Trigonal BaSr2In3Sn3H3 from first principles

This crystal was modelled from BaInSnH (P3m1; itself a constructed crystal) by replacing 66.7% of the Ba by Sr in an ordered pattern.

We optimised the atoms and lattice with plane-wave HSE06 in our DFT code, keeping the symmetry. For comparison we relaxed it with r2SCAN (our DFT code), the hybrid PBE0+SOC (our DFT code) and the machine-learned potential PET-OMat-S.

Computing times, on virtual CPUs of a shared AMD EPYC server
Method | k-points | One run
HSE06 (our DFT code) | 4×4×4 | 57 s on 4 CPUs
r2SCAN (our DFT code) | 4×4×4 | 59 s on 1 CPU
PBE0+SOC (our DFT code) | 2×2×2 | 2.9 min on 2 CPUs
PET-OMat-S | n/a | under 1 s on 1 CPU
One run is the wall time to compute the 12-atom cell from scratch, at fixed geometry with those k-points, plus any analysis of its bands, orbitals and charges, which differs between methods. Semilocal runs correct the energies, forces and stresses of PBE0+SOC (our DFT code) for a coarse k-mesh, and a single run's time leaves them out.

PBE0 is a global hybrid on PBE. PBE0 typically makes a semiconductor's gap 0.5 eV too wide.

data_BaSr2In3Sn3H3
_symmetry_space_group_name_H-M 'R3'
_symmetry_Int_Tables_number 146
_cell_length_a 8.143
_cell_length_b 8.143
_cell_length_c 15.961
_cell_angle_alpha 90
_cell_angle_beta 90
_cell_angle_gamma 120
loop_
_atom_site_label
_atom_site_fract_x
_atom_site_fract_y
_atom_site_fract_z
H1 0.3375 0.3252 0.3101
In1 0.3365 0.3294 0.1896
Sn1 0.0071 0.3365 0.1407
Sr1 0 0 0.0012
Sr2 0 0 0.3318
Ba1 0 0 0.6663

Ba has 3 H at 2.82 Å; Sr has 3 H at 2.68 to 2.72 Å.

Band gap (eV): HSE06 gives 0.82, r2SCAN gives 0.71, PBE0+SOC gives 1.25
Formation energy (eV/atom): HSE06 gives −0.463, r2SCAN gives −0.525, PET-OMat-S gives −0.402
Volume per atom (Å³): HSE06 gives 25.46, r2SCAN gives 25.51, PBE0+SOC gives 25.36, PET-OMat-S gives 25.84
Bulk modulus (GPa): PBE0+SOC gives 38, PET-OMat-S gives 35
Harmonic-mean electron mass (m_e): r2SCAN gives 0.258
Harmonic-mean hole mass (m_e): r2SCAN gives 0.09
Shear modulus (GPa): PBE0+SOC gives 27, PET-OMat-S gives 22

In HSE06 the gap is indirect. LDA in the program VASP disagrees on the volume per atom, giving 23.43 Å³.

At 0 K, HSE06 finds no imaginary vibration at the zone centre.